Relaxed structures from a DFT study of an adatom of Fe on free-standing monolayer 2H-WS2

They can include metastable forms and reference structures, such as a clean host or a free molecule. Learned potentials proposed many of the starting structures, and made any amorphous part.

A slab (FeS72W36, charge +1, net moment 3 μB), relaxed in HSE06:
109
Lattice="18.9535 0 0 -9.4768 16.4142 0 0 0 19" pbc="T T F"
S 3.163 1.825 7.249
S 6.319 1.825 7.245
S 9.478 1.825 7.242
S 12.637 1.825 7.246
S 15.792 1.826 7.25
S -1.582 4.561 7.249
S 1.582 4.561 7.248
S 4.74 4.558 7.245
S 7.898 4.559 7.24
S 11.056 4.559 7.241
S 14.214 4.559 7.245
S -3.16 7.296 7.242
S 0 7.294 7.244
S 3.159 7.295 7.242
S 6.318 7.294 7.241
S 9.476 7.294 7.24
S 12.635 7.295 7.241
S -4.739 10.03 7.242
S -1.58 10.031 7.241
S 1.58 10.031 7.241
S 4.738 10.03 7.242
S 7.898 10.029 7.244
S 11.055 10.03 7.245
S -6.318 12.763 7.249
S -3.16 12.768 7.245
S 0.001 12.767 7.242
S 3.161 12.768 7.245
S 6.318 12.764 7.249
S 9.477 12.762 7.249
S -4.735 15.503 7.25
S -1.578 15.503 7.243
S 1.58 15.503 7.243
S 0.001 1.833 7.258
S -7.889 15.497 7.259
S 4.738 15.504 7.25
S 7.89 15.498 7.259
W 0 0 8.791
W 3.172 0.008 8.814
W 6.323 0.001 8.805
W 9.478 0.001 8.801
W 12.632 0.001 8.805
W 15.784 0.008 8.815
W 1.594 2.742 8.814
W 4.743 2.738 8.808
W 7.9 2.737 8.801
W 11.055 2.737 8.802
W 14.212 2.739 8.809
W 17.362 2.743 8.813
W -3.162 5.475 8.804
W 0 5.473 8.806
W 3.163 5.475 8.803
W 6.32 5.472 8.801
W 9.477 5.471 8.8
W 12.633 5.472 8.801
W -4.74 8.207 8.8
W -1.58 8.208 8.801
W 1.58 8.208 8.8
W 4.739 8.206 8.8
W 7.897 8.204 8.8
W 11.055 8.204 8.801
W -3.159 10.942 8.801
W 0 10.943 8.8
W 3.159 10.942 8.801
W 6.316 10.938 8.803
W 9.476 10.937 8.807
W 12.636 10.938 8.804
W -4.737 13.678 8.807
W -1.578 13.679 8.802
W 1.579 13.679 8.802
W 4.738 13.678 8.807
W 7.898 13.663 8.813
W 11.056 13.663 8.814
S 3.171 1.83 10.372
S 6.326 1.825 10.363
S 9.477 1.825 10.36
S 12.629 1.826 10.364
S 15.785 1.831 10.372
S 0.001 1.852 10.364
S -1.586 4.573 10.366
S 1.586 4.573 10.366
S 4.744 4.565 10.363
S 7.899 4.561 10.36
S 11.054 4.561 10.36
S 14.21 4.566 10.363
S -3.161 7.3 10.36
S 0 7.3 10.36
S 3.16 7.299 10.36
S 6.318 7.294 10.359
S 9.476 7.293 10.359
S 12.634 7.295 10.36
S -4.736 10.028 10.361
S -1.579 10.032 10.359
S 1.579 10.031 10.359
S 4.735 10.027 10.36
S 7.894 10.023 10.362
S 11.058 10.023 10.363
S -6.31 12.754 10.367
S -3.155 12.765 10.361
S 0.001 12.766 10.36
S 3.156 12.764 10.361
S 6.31 12.754 10.366
S 9.477 12.753 10.371
S -7.873 15.488 10.365
S -4.723 15.501 10.367
S -1.574 15.502 10.361
S 1.576 15.502 10.361
S 4.725 15.501 10.367
S 7.875 15.487 10.366
Fe 0.001 0.002 11.76

A slab (FeS72W36, charge +1, net moment 5 μB), relaxed in HSE06:
109
Lattice="18.9535 0 0 -9.4768 16.4142 0 0 0 19" pbc="T T F"
S 0 1.818 7.115
S 3.16 1.824 7.095
S 6.318 1.824 7.084
S 9.478 1.824 7.078
S 12.637 1.825 7.084
S 15.793 1.824 7.094
S -1.581 4.554 7.091
S 1.582 4.553 7.092
S 4.74 4.558 7.083
S 7.898 4.559 7.077
S 11.056 4.559 7.077
S 14.214 4.559 7.082
S -3.16 7.295 7.08
S 0 7.291 7.083
S 3.159 7.294 7.08
S 6.318 7.295 7.078
S 9.476 7.295 7.077
S 12.635 7.295 7.078
S -4.741 10.032 7.081
S -1.58 10.032 7.079
S 1.581 10.031 7.08
S 4.74 10.032 7.081
S 7.898 10.03 7.084
S 11.054 10.031 7.084
S -6.326 12.768 7.094
S -3.164 12.77 7.085
S 0 12.768 7.08
S 3.165 12.77 7.085
S 6.326 12.768 7.095
S 9.477 12.766 7.097
S -7.901 15.504 7.118
S -4.744 15.508 7.094
S -1.58 15.504 7.082
S 1.582 15.504 7.082
S 4.745 15.508 7.095
S 7.902 15.504 7.117
W 6.322 0.002 8.645
W 9.477 0.001 8.639
W 12.633 0.003 8.645
W 4.745 2.739 8.648
W 7.9 2.737 8.638
W 11.055 2.737 8.638
W 14.209 2.741 8.648
W 0 5.47 8.647
W 3.163 5.474 8.643
W 6.321 5.472 8.638
W 9.477 5.471 8.636
W 12.633 5.473 8.638
W 15.79 5.474 8.643
W -4.74 8.207 8.638
W -1.58 8.208 8.638
W 1.58 8.207 8.639
W 4.74 8.206 8.638
W 7.898 8.204 8.638
W 11.055 8.204 8.638
W -3.16 10.943 8.639
W 0 10.944 8.637
W 3.16 10.943 8.64
W 6.318 10.938 8.645
W 9.476 10.934 8.649
W 12.635 10.938 8.645
W -1.579 13.68 8.64
W 1.58 13.68 8.64
W 0 0.001 8.673
W 3.168 0.013 8.662
W 15.787 0.013 8.662
W 1.595 2.738 8.66
W 17.359 2.739 8.659
W -4.741 13.679 8.65
W 4.741 13.68 8.65
W 7.903 13.664 8.663
W 11.051 13.663 8.663
S 3.179 1.837 10.22
S 6.328 1.827 10.203
S 9.477 1.825 10.197
S 12.627 1.828 10.203
S 15.775 1.838 10.22
S -0.001 1.857 10.223
S -1.587 4.574 10.207
S 1.587 4.574 10.208
S 4.746 4.567 10.202
S 7.9 4.561 10.196
S 11.054 4.561 10.196
S 14.207 4.568 10.202
S -3.161 7.3 10.198
S 0 7.3 10.199
S 3.16 7.299 10.198
S 6.319 7.294 10.197
S 9.477 7.291 10.196
S 12.634 7.295 10.197
S -4.736 10.027 10.199
S -1.579 10.032 10.196
S 1.578 10.031 10.196
S 4.735 10.026 10.199
S 7.894 10.019 10.203
S 11.058 10.019 10.203
S 9.476 12.742 10.222
S -6.309 12.752 10.211
S -3.155 12.765 10.2
S 0 12.766 10.197
S 3.156 12.765 10.201
S 6.31 12.752 10.211
S -7.869 15.486 10.23
S -4.723 15.502 10.21
S -1.574 15.502 10.199
S 1.576 15.502 10.2
S 4.723 15.503 10.21
S 7.87 15.487 10.231
Fe 0.002 0.027 11.923

A slab (FeS72W36, net moment 2 μB), relaxed in HSE06:
109
Lattice="18.9535 0 0 -9.4768 16.4142 0 0 0 19" pbc="T T F"
S 3.158 1.823 7.429
S 6.314 1.825 7.41
S 9.477 1.824 7.402
S 12.641 1.825 7.41
S 15.796 1.823 7.429
S 1.578 4.549 7.419
S -1.579 4.55 7.419
S 4.737 4.554 7.41
S 7.897 4.559 7.402
S 11.057 4.559 7.402
S 14.216 4.555 7.41
S -3.159 7.294 7.402
S 0 7.288 7.406
S 3.158 7.293 7.402
S 6.318 7.294 7.402
S 9.476 7.296 7.402
S 12.635 7.295 7.402
S -4.74 10.032 7.402
S -1.58 10.031 7.4
S 1.58 10.03 7.4
S 4.739 10.031 7.402
S 7.9 10.033 7.41
S 11.052 10.034 7.41
S -6.325 12.772 7.419
S -3.165 12.77 7.406
S 0 12.767 7.4
S 3.164 12.77 7.406
S 6.325 12.772 7.419
S 9.477 12.767 7.429
S -4.747 15.506 7.419
S -1.58 15.503 7.402
S 1.582 15.503 7.402
S 4.748 15.506 7.42
S 0 1.799 7.476
S -7.918 15.514 7.476
S 7.919 15.514 7.476
W 0 -0.001 9.049
W 3.171 0.015 8.992
W 6.324 0 8.966
W 9.477 0 8.959
W 12.631 0 8.966
W 15.783 0.016 8.992
W 1.599 2.737 8.992
W 4.743 2.737 8.978
W 7.899 2.736 8.962
W 11.055 2.737 8.962
W 14.212 2.738 8.978
W 17.354 2.739 8.992
W -3.162 5.476 8.966
W 0 5.471 8.973
W 3.161 5.475 8.966
W 6.319 5.472 8.962
W 9.477 5.471 8.959
W 12.634 5.473 8.962
W -4.738 8.207 8.959
W -1.58 8.208 8.96
W 1.579 8.208 8.959
W 4.738 8.207 8.959
W 7.897 8.205 8.962
W 11.056 8.205 8.962
W -6.316 10.938 8.966
W -3.158 10.942 8.96
W 0 10.943 8.957
W 3.158 10.942 8.96
W 6.315 10.937 8.966
W 9.476 10.938 8.978
W -4.739 13.678 8.974
W -1.578 13.678 8.96
W 1.579 13.678 8.96
W 4.738 13.678 8.974
W 7.905 13.659 8.992
W 11.049 13.66 8.992
S 6.329 1.824 10.526
S 9.477 1.823 10.519
S 12.626 1.824 10.526
S -1.59 4.578 10.533
S 1.59 4.577 10.533
S 4.744 4.568 10.526
S 7.899 4.56 10.519
S 11.054 4.561 10.519
S 14.209 4.569 10.526
S -3.16 7.302 10.52
S 0 7.302 10.521
S 3.159 7.301 10.52
S 6.317 7.295 10.518
S 9.476 7.292 10.519
S 12.636 7.296 10.519
S -4.734 10.027 10.52
S -1.578 10.032 10.517
S 1.578 10.031 10.517
S 4.733 10.026 10.52
S 7.892 10.021 10.526
S 11.06 10.021 10.526
S -6.307 12.748 10.533
S 6.307 12.747 10.533
S -3.153 12.763 10.521
S 0 12.765 10.517
S 3.153 12.763 10.521
S -4.717 15.502 10.533
S -1.573 15.5 10.52
S 1.574 15.5 10.52
S 4.718 15.502 10.533
S 3.174 1.832 10.554
S 15.78 1.832 10.554
S 0 1.939 10.646
S 9.477 12.749 10.554
S -7.798 15.445 10.646
S 7.798 15.444 10.645
Fe 0.001 0.001 11.6

A slab (FeS72W36, net moment 4 μB), relaxed in HSE06:
109
Lattice="18.9535 0 0 -9.4768 16.4142 0 0 0 19" pbc="T T F"
S 0 1.823 7.19
S 3.16 1.824 7.188
S 6.318 1.825 7.185
S 9.477 1.823 7.183
S 12.637 1.825 7.185
S 15.795 1.824 7.188
S -1.581 4.556 7.189
S 1.581 4.555 7.19
S 4.739 4.558 7.185
S 7.897 4.559 7.183
S 11.056 4.559 7.183
S 14.214 4.559 7.185
S -3.159 7.295 7.185
S 0 7.293 7.186
S 3.159 7.294 7.185
S 6.317 7.295 7.183
S 9.476 7.295 7.183
S 12.635 7.295 7.183
S -4.74 10.032 7.185
S -1.58 10.031 7.185
S 1.58 10.031 7.185
S 4.739 10.031 7.185
S 7.898 10.03 7.185
S 11.054 10.03 7.185
S -6.322 12.767 7.19
S -3.161 12.769 7.187
S 0 12.767 7.185
S 3.162 12.768 7.187
S 6.321 12.767 7.19
S 9.476 12.766 7.188
S -7.897 15.502 7.19
S -4.741 15.505 7.19
S -1.58 15.503 7.185
S 1.581 15.503 7.185
S 4.742 15.505 7.19
S 7.898 15.502 7.19
W 0 -0.001 8.739
W 6.32 0.002 8.745
W 9.477 0 8.743
W 12.635 0.002 8.745
W 4.742 2.737 8.745
W 7.899 2.736 8.742
W 11.056 2.736 8.742
W 14.213 2.738 8.745
W 17.369 2.733 8.75
W 0 5.47 8.747
W 3.162 5.472 8.744
W 6.319 5.471 8.742
W 9.477 5.471 8.741
W 12.634 5.472 8.742
W 15.792 5.473 8.744
W -4.739 8.207 8.742
W -1.58 8.207 8.743
W 1.579 8.207 8.743
W 4.739 8.206 8.743
W 7.897 8.205 8.742
W 11.055 8.206 8.742
W -3.16 10.943 8.743
W 0 10.943 8.743
W 3.159 10.943 8.743
W 6.318 10.94 8.744
W 9.476 10.939 8.744
W 12.634 10.94 8.744
W -4.74 13.679 8.747
W -1.579 13.679 8.743
W 1.58 13.679 8.744
W 4.74 13.68 8.747
W 7.903 13.675 8.75
W 3.159 0.007 8.75
W 15.795 0.007 8.751
W 1.586 2.732 8.75
W 11.05 13.674 8.75
S 0 1.834 10.327
S 3.167 1.828 10.314
S 6.322 1.826 10.303
S 9.477 1.825 10.301
S 12.633 1.827 10.303
S 15.788 1.829 10.313
S -1.583 4.564 10.305
S 1.582 4.564 10.305
S 4.742 4.561 10.303
S 7.899 4.56 10.3
S 11.055 4.56 10.3
S 14.211 4.562 10.302
S -3.16 7.297 10.301
S 0 7.296 10.302
S 3.159 7.296 10.302
S 6.318 7.294 10.301
S 9.476 7.293 10.3
S 12.634 7.295 10.3
S -4.739 10.03 10.301
S -1.58 10.031 10.301
S 1.579 10.031 10.301
S 4.738 10.029 10.301
S 7.897 10.026 10.302
S 11.055 10.026 10.302
S -6.316 12.761 10.305
S -3.158 12.766 10.302
S 0 12.767 10.301
S 3.159 12.766 10.302
S 6.316 12.761 10.305
S 9.476 12.757 10.313
S -7.888 15.497 10.327
S -4.733 15.503 10.305
S -1.578 15.503 10.302
S 1.579 15.503 10.302
S 4.734 15.503 10.305
S 7.889 15.497 10.328
Fe 0.004 0.001 11.817

A slab (FeS72W36, net moment 4 μB), relaxed in HSE06:
109
Lattice="18.9535 0 0 -9.4768 16.4142 0 0 0 19" pbc="T T F"
S -0.002 1.822 7.068
S 3.159 1.827 7.064
S 6.318 1.823 7.062
S 9.477 1.823 7.062
S 12.636 1.827 7.064
S 15.798 1.822 7.068
S -1.579 4.556 7.068
S 1.583 4.557 7.064
S 4.74 4.56 7.062
S 7.898 4.559 7.061
S 11.056 4.56 7.062
S 14.213 4.557 7.064
S -3.158 7.291 7.065
S 0 7.291 7.065
S 3.159 7.295 7.062
S 6.318 7.295 7.061
S 9.477 7.295 7.061
S 12.636 7.295 7.062
S -4.738 10.031 7.063
S -1.579 10.03 7.064
S 1.58 10.031 7.063
S 4.738 10.031 7.062
S 7.898 10.03 7.062
S 11.057 10.031 7.062
S -6.321 12.768 7.066
S -3.159 12.767 7.064
S 0.001 12.767 7.064
S 3.162 12.768 7.066
S 6.321 12.765 7.064
S 9.474 12.765 7.064
S -7.9 15.504 7.069
S -4.741 15.504 7.066
S -1.579 15.502 7.063
S 1.583 15.504 7.066
S 4.742 15.504 7.069
S 7.898 15.505 7.069
W -0.001 0 8.63
W 3.157 0.004 8.625
W 6.318 0 8.621
W 9.477 0 8.621
W 12.638 0.004 8.625
W 15.796 0 8.631
W -1.579 2.734 8.629
W 1.582 2.737 8.619
W 4.741 2.736 8.621
W 7.898 2.736 8.62
W 11.054 2.736 8.621
W 14.213 2.737 8.619
W 0.003 5.467 8.625
W 3.161 5.473 8.621
W 6.319 5.472 8.619
W 9.476 5.472 8.619
W 12.634 5.473 8.621
W 15.792 5.467 8.624
W -4.739 8.207 8.621
W -1.579 8.206 8.622
W 1.58 8.207 8.621
W 4.739 8.207 8.62
W 7.898 8.206 8.619
W 11.056 8.207 8.62
W -6.318 10.942 8.621
W -3.159 10.943 8.621
W 0 10.943 8.622
W 3.16 10.942 8.621
W 6.318 10.94 8.621
W 9.478 10.94 8.621
W -4.739 13.679 8.623
W -1.579 13.678 8.622
W 1.581 13.679 8.623
W 4.744 13.678 8.625
W 7.898 13.675 8.62
W 11.052 13.678 8.625
S -0.014 1.816 10.206
S 3.163 1.828 10.182
S 6.32 1.824 10.18
S 9.476 1.824 10.18
S 12.632 1.828 10.183
S 15.809 1.816 10.207
S -1.579 4.563 10.187
S 1.586 4.561 10.182
S 4.741 4.561 10.178
S 7.898 4.56 10.178
S 11.054 4.561 10.178
S 14.21 4.561 10.182
S -3.16 7.294 10.18
S 0.002 7.294 10.18
S 3.161 7.296 10.179
S 6.319 7.295 10.178
S 9.476 7.295 10.178
S 12.635 7.296 10.179
S -4.738 10.031 10.179
S -1.579 10.031 10.18
S 1.58 10.03 10.179
S 4.739 10.029 10.179
S 7.898 10.028 10.178
S 11.057 10.029 10.179
S -6.319 12.766 10.18
S -3.159 12.766 10.18
S 0 12.766 10.18
S 3.16 12.766 10.18
S 6.32 12.76 10.183
S 9.475 12.76 10.183
S -7.894 15.5 10.188
S -4.738 15.503 10.18
S -1.579 15.502 10.179
S 1.58 15.503 10.18
S 4.735 15.5 10.188
S 7.898 15.517 10.207
Fe 17.376 0.912 11.939

A slab (FeS72W36, charge -1, net moment 1 μB), relaxed in r2SCAN+rVV10:
109
Lattice="19.0199 0 0 -9.5099 16.4717 0 0 0 19" pbc="T T F"
S -3.168 7.322 7.45
S -1.586 10.067 7.45
S 1.585 15.554 7.45
S 0.013 1.828 7.472
S 3.174 1.834 7.464
S 6.338 1.831 7.457
S 9.513 1.829 7.452
S 12.69 1.828 7.456
S 15.859 1.825 7.464
S -1.58 4.572 7.458
S 1.584 4.576 7.457
S 4.755 4.574 7.456
S 7.926 4.574 7.453
S 11.099 4.573 7.453
S 14.272 4.568 7.456
S 0 7.319 7.453
S 3.169 7.322 7.452
S 6.34 7.32 7.453
S 9.511 7.32 7.453
S 12.682 7.318 7.452
S -4.756 10.067 7.451
S 1.583 10.067 7.45
S 4.754 10.066 7.452
S 7.926 10.066 7.456
S 11.092 10.067 7.457
S -6.345 12.816 7.457
S -3.175 12.814 7.454
S -0.002 12.811 7.45
S 3.171 12.811 7.453
S 6.339 12.811 7.457
S 9.509 12.805 7.464
S 7.933 15.546 7.473
S -7.948 15.569 7.501
S -4.762 15.559 7.457
S -1.586 15.556 7.451
S 4.76 15.553 7.458
W 3.18 0.022 9.026
W 18.981 0.023 9.032
W -1.58 2.744 9.025
W 1.604 2.749 9.031
W 4.758 2.749 9.025
W 7.928 2.744 9.015
W 11.099 2.742 9.015
W 14.272 2.741 9.024
W -3.168 5.495 9.014
W 0.001 5.493 9.02
W 3.171 5.496 9.017
W 6.342 5.491 9.016
W 9.512 5.489 9.014
W 12.684 5.488 9.015
W -4.753 8.237 9.013
W -1.585 8.238 9.013
W 1.584 8.238 9.014
W 4.754 8.236 9.014
W 7.925 8.233 9.016
W 11.097 8.233 9.015
W -6.338 10.98 9.016
W -3.17 10.981 9.013
W -0.002 10.982 9.013
W 3.167 10.98 9.014
W 6.336 10.977 9.017
W 9.508 10.976 9.025
W -4.759 13.729 9.02
W -1.586 13.726 9.013
W 1.583 13.724 9.013
W 4.753 13.724 9.02
W 7.931 13.707 9.031
W 11.08 13.706 9.026
W -3.168 16.47 9.016
W 0 16.469 9.013
W 3.167 16.467 9.014
W 6.344 16.467 9.025
S 3.179 1.834 10.6
S 6.347 1.829 10.58
S 9.513 1.828 10.576
S 12.682 1.826 10.579
S 15.856 1.826 10.596
S -1.588 4.582 10.58
S 1.592 4.588 10.585
S 4.758 4.582 10.582
S 7.928 4.575 10.577
S 11.099 4.573 10.576
S 14.27 4.575 10.579
S -3.169 7.325 10.577
S 0 7.325 10.578
S 3.169 7.325 10.578
S 6.339 7.321 10.577
S 9.512 7.318 10.577
S 12.683 7.319 10.576
S -4.753 10.065 10.577
S -1.585 10.068 10.576
S 1.582 10.067 10.577
S 4.75 10.064 10.578
S 7.921 10.06 10.582
S 11.099 10.06 10.58
S -6.34 12.803 10.582
S -3.171 12.811 10.576
S -0.002 12.81 10.576
S 3.166 12.809 10.578
S 6.333 12.799 10.585
S 9.511 12.801 10.6
S -4.748 15.56 10.582
S -1.583 15.555 10.577
S 1.582 15.553 10.577
S 4.748 15.556 10.58
S 0.015 1.912 10.698
S -7.871 15.525 10.673
S 7.862 15.503 10.697
Fe 18.986 0.02 11.55

A slab (FeS72W36, charge -1, net moment 3 μB), relaxed in r2SCAN+rVV10:
109
Lattice="19.0199 0 0 -9.5099 16.4717 0 0 0 19" pbc="T T F"
S 0 1.797 7.445
S 3.166 1.827 7.403
S 6.335 1.832 7.384
S 9.51 1.829 7.376
S 12.685 1.832 7.384
S 15.854 1.827 7.403
S -1.583 4.559 7.396
S 1.583 4.559 7.397
S 4.754 4.569 7.384
S 7.925 4.575 7.376
S 11.096 4.575 7.377
S 14.266 4.569 7.384
S -3.169 7.317 7.378
S 0 7.312 7.381
S 3.169 7.318 7.378
S 6.34 7.32 7.376
S 9.51 7.321 7.377
S 12.68 7.32 7.376
S -4.757 10.068 7.378
S -1.585 10.065 7.376
S 1.586 10.065 7.376
S 4.757 10.068 7.378
S 7.93 10.069 7.384
S 11.09 10.069 7.384
S -6.353 12.821 7.397
S -3.177 12.815 7.381
S 0 12.811 7.376
S 3.177 12.815 7.381
S 6.353 12.821 7.396
S 9.51 12.815 7.403
S -7.953 15.573 7.445
S -4.77 15.562 7.396
S -1.588 15.556 7.378
S 1.588 15.556 7.378
S 4.77 15.562 7.397
S 7.954 15.572 7.445
W 6.344 0.001 8.946
W 9.51 -0.001 8.939
W 12.676 0.001 8.946
W 7.927 2.746 8.941
W 11.093 2.746 8.941
W 3.174 5.493 8.946
W 6.342 5.491 8.941
W 9.51 5.49 8.938
W 12.678 5.491 8.941
W 15.847 5.493 8.946
W -4.754 8.236 8.939
W -1.584 8.236 8.94
W 1.584 8.236 8.94
W 4.754 8.236 8.939
W 7.925 8.233 8.941
W 11.095 8.233 8.941
W -3.169 10.981 8.94
W 0 10.98 8.938
W 3.169 10.981 8.94
W 6.339 10.976 8.946
W 12.681 10.976 8.946
W -1.585 13.725 8.94
W 1.585 13.725 8.94
W 0 -0.001 9.037
W 3.168 0.016 8.97
W 15.852 0.015 8.97
W 1.598 2.734 8.97
W 4.758 2.747 8.955
W 14.262 2.746 8.955
W 17.422 2.735 8.97
W 0 5.487 8.953
W 9.51 10.977 8.955
W -4.758 13.727 8.953
W 4.758 13.727 8.953
W 7.94 13.719 8.97
W 11.08 13.72 8.971
S 3.183 1.837 10.544
S 6.348 1.832 10.51
S 9.51 1.829 10.504
S 12.672 1.832 10.51
S 15.837 1.837 10.544
S -1.593 4.587 10.516
S 1.594 4.587 10.516
S 4.761 4.581 10.51
S 7.927 4.576 10.502
S 11.093 4.576 10.502
S 14.259 4.581 10.51
S -3.17 7.325 10.504
S 0 7.324 10.506
S 3.17 7.325 10.504
S 6.34 7.32 10.504
S 9.51 7.318 10.502
S 12.68 7.32 10.504
S -4.751 10.063 10.504
S -1.583 10.066 10.502
S 1.584 10.066 10.502
S 4.751 10.063 10.504
S 7.923 10.057 10.51
S 11.097 10.057 10.51
S -6.334 12.797 10.516
S -3.167 12.809 10.506
S 0 12.809 10.502
S 3.167 12.809 10.506
S 6.334 12.797 10.516
S 9.51 12.796 10.544
S -4.74 15.557 10.516
S -1.581 15.554 10.504
S 1.581 15.554 10.504
S 4.74 15.557 10.516
S 0 1.928 10.665
S -7.84 15.507 10.665
S 7.84 15.507 10.665
Fe 0 -0.001 11.624

A slab (FeS72W36, charge -1, net moment 3 μB), relaxed in r2SCAN+rVV10:
109
Lattice="19.0199 0 0 -9.5099 16.4717 0 0 0 19" pbc="T T F"
S 4.751 4.572 7.448
S 7.925 4.573 7.438
S 11.1 4.572 7.449
S 6.339 7.321 7.438
S 9.512 7.321 7.438
S 7.926 10.07 7.448
S 3.164 1.825 7.476
S 6.338 1.822 7.451
S 9.512 1.822 7.452
S 12.687 1.824 7.475
S -1.584 4.53 7.535
S 1.578 4.572 7.475
S 14.273 4.572 7.475
S -3.163 7.303 7.478
S -0.007 7.304 7.478
S 3.163 7.322 7.452
S 12.687 7.322 7.452
S -4.752 10.067 7.463
S -1.585 10.063 7.467
S 1.582 10.067 7.463
S 4.75 10.071 7.452
S 11.1 10.071 7.452
S -6.351 12.825 7.478
S -3.172 12.812 7.467
S 0.002 12.812 7.467
S 3.181 12.826 7.478
S 6.34 12.82 7.476
S 9.511 12.82 7.477
S -7.963 15.578 7.535
S -4.773 15.558 7.478
S -1.585 15.553 7.463
S 1.604 15.559 7.477
S 4.795 15.579 7.535
S -0.027 1.813 7.567
S 15.879 1.814 7.567
S 7.926 15.59 7.567
W 6.341 -0.002 9.025
W 4.765 2.747 9.018
W 7.925 2.747 9.008
W 11.086 2.747 9.018
W 1.604 2.757 9.043
W 14.245 2.756 9.042
W 3.177 5.497 9.019
W 6.343 5.491 9.001
W 9.508 5.491 9.002
W 12.674 5.497 9.019
W -4.754 8.236 9.025
W -1.585 8.238 9.037
W 1.585 8.236 9.024
W 4.757 8.235 9.008
W 7.925 8.233 9.001
W 11.093 8.235 9.008
W -6.339 10.981 9.025
W -3.169 10.981 9.029
W 0 10.981 9.028
W 3.169 10.981 9.024
W 6.338 10.971 9.018
W 9.513 10.971 9.019
W -4.753 13.725 9.037
W -1.585 13.725 9.028
W 1.583 13.726 9.036
W 7.924 13.705 9.044
W 0 16.469 9.024
W 3.171 0.01 9.057
W 12.68 0.01 9.057
W 0.011 5.486 9.057
W 15.841 5.485 9.057
W 4.764 13.72 9.057
W 11.088 13.72 9.057
W 15.867 0.009 9.151
W 19.005 0.009 9.151
W 17.436 2.725 9.151
S 3.203 1.848 10.607
S 6.35 1.835 10.58
S 9.501 1.835 10.579
S 12.647 1.847 10.607
S -1.584 4.605 10.646
S 1.618 4.596 10.608
S 4.769 4.583 10.573
S 7.925 4.581 10.567
S 11.082 4.583 10.572
S 14.233 4.595 10.607
S -3.176 7.329 10.6
S 0.006 7.33 10.6
S 3.179 7.326 10.58
S 6.346 7.317 10.567
S 9.505 7.317 10.567
S 12.671 7.326 10.58
S 7.925 10.05 10.573
S -4.757 10.064 10.588
S -1.585 10.071 10.595
S 1.587 10.065 10.587
S 4.755 10.056 10.58
S 11.095 10.055 10.58
S -6.334 12.801 10.601
S -3.165 12.808 10.595
S -0.004 12.808 10.595
S 3.165 12.801 10.6
S 6.339 12.773 10.607
S 9.512 12.773 10.607
S -7.898 15.541 10.648
S 4.729 15.541 10.646
S -4.743 15.557 10.6
S -1.585 15.558 10.587
S 1.574 15.557 10.6
S 0.118 1.897 10.784
S 15.736 1.896 10.783
S 7.926 15.424 10.784
Fe 17.438 0.915 11.562

A slab (FeS72W36, charge -1, net moment 5 μB), relaxed in r2SCAN+rVV10:
109
Lattice="19.0199 0 0 -9.5099 16.4717 0 0 0 19" pbc="T T F"
S 0.001 1.832 7.235
S 3.171 1.829 7.234
S 6.342 1.829 7.232
S 9.511 1.83 7.23
S 12.681 1.829 7.231
S 15.851 1.829 7.233
S -1.586 4.573 7.235
S 1.588 4.573 7.235
S 4.757 4.574 7.232
S 7.926 4.574 7.229
S 11.096 4.574 7.229
S 14.265 4.575 7.231
S -3.168 7.319 7.231
S 0.001 7.318 7.233
S 3.171 7.319 7.231
S 6.342 7.319 7.23
S 9.511 7.32 7.229
S 12.68 7.319 7.23
S -4.754 10.066 7.232
S -1.585 10.065 7.232
S 1.587 10.065 7.232
S 4.756 10.066 7.232
S 7.926 10.064 7.232
S 11.096 10.064 7.232
S -6.341 12.809 7.236
S -3.171 12.811 7.234
S 0.001 12.811 7.232
S 3.173 12.811 7.234
S 6.344 12.809 7.236
S 9.511 12.81 7.234
S -7.921 15.554 7.236
S -4.754 15.558 7.236
S -1.585 15.555 7.232
S 1.587 15.555 7.232
S 4.757 15.558 7.236
S 7.924 15.553 7.235
W 0.001 -0.001 8.779
W 3.173 0.004 8.798
W 6.344 0.001 8.793
W 9.511 -0.001 8.791
W 12.679 0.001 8.793
W 15.849 0.004 8.798
W 1.592 2.743 8.798
W 4.759 2.746 8.793
W 7.927 2.745 8.791
W 11.096 2.745 8.79
W 14.263 2.746 8.792
W 17.43 2.744 8.797
W -3.172 5.491 8.792
W 0.001 5.487 8.795
W 3.174 5.491 8.793
W 6.342 5.49 8.79
W 9.511 5.489 8.789
W 12.68 5.49 8.79
W -4.754 8.235 8.791
W -1.584 8.235 8.792
W 1.587 8.235 8.792
W 4.756 8.235 8.791
W 7.926 8.234 8.791
W 11.096 8.234 8.79
W -6.339 10.977 8.793
W -3.169 10.98 8.792
W 0.001 10.98 8.792
W 3.171 10.98 8.792
W 6.341 10.977 8.793
W 9.511 10.976 8.793
W -4.755 13.726 8.796
W -1.584 13.726 8.793
W 1.586 13.726 8.792
W 4.758 13.726 8.796
W 7.93 13.72 8.798
W 11.093 13.721 8.799
S 0.001 1.841 10.373
S 3.177 1.832 10.362
S 6.345 1.831 10.353
S 9.511 1.831 10.351
S 12.677 1.831 10.353
S 15.846 1.833 10.361
S -1.588 4.579 10.355
S 1.59 4.579 10.356
S 4.759 4.577 10.353
S 7.927 4.575 10.35
S 11.096 4.575 10.35
S 14.263 4.577 10.352
S -3.169 7.321 10.352
S 0.001 7.321 10.352
S 3.171 7.32 10.352
S 6.342 7.319 10.351
S 9.511 7.319 10.35
S 12.68 7.319 10.351
S -4.753 10.064 10.352
S -1.584 10.064 10.352
S 1.586 10.065 10.352
S 4.755 10.064 10.353
S 7.926 10.06 10.353
S 11.096 10.06 10.353
S -6.337 12.804 10.357
S -3.168 12.81 10.353
S 0.001 12.811 10.352
S 3.17 12.81 10.353
S 6.339 12.804 10.356
S 9.511 12.803 10.362
S -7.913 15.55 10.374
S 7.915 15.549 10.374
S -4.748 15.557 10.357
S -1.583 15.555 10.353
S 1.585 15.555 10.352
S 4.75 15.557 10.356
Fe 0 0.002 11.771
